Relaxed crystal structures

Cd6MnO8 (Fm-3m), relaxed in r2SCAN+U:
{"group": "Fm-3m", "cell": {"a": 9.263}, "sites": [["Cd", "24d", 0, 0.25, 0.25], ["Mn", "4a", 0, 0, 0], ["O", "8c", 0.25, 0.25, 0.25], ["O", "24e", 0.2097, 0, 0]]}

CdMnSnO4 (Imma), relaxed in r2SCAN+U:
{"group": "Imma", "cell": {"a": 6.299, "b": 6.416, "c": 9.217}, "sites": [["Cd", "4e", 0, 0.25, 0.6408], ["Mn", "4c", 0.25, 0.25, 0.25], ["Sn", "4a", 0, 0, 0], ["O", "8h", 0, 0.023, 0.2203], ["O", "8i", 0.2193, 0.25, 0.0045]]}

MnPa4O10 (I4/m), relaxed in r2SCAN+U:
{"group": "I4/m", "cell": {"a": 8.516, "c": 5.383}, "sites": [["Mn", "2a", 0, 0, 0], ["Pa", "8h", 0.2041, 0.3983, 0], ["O", "4d", 0, 0.5, 0.25], ["O", "16i", 0.1009, 0.2044, 0.2544]]}

CdMnSnO4 (P4122), relaxed in r2SCAN+U:
{"group": "P4_122", "cell": {"a": 6.434, "c": 8.996}, "sites": [["Mn", "4a", 0, 0.2415, 0], ["Sn", "4b", 0.5, 0.2465, 0], ["Cd", "4c", 0.248, 0.248, 0.375], ["O", "8d", 0.9648, 0.2631, 0.2434], ["O", "8d", 0.5255, 0.2652, 0.2313]]}
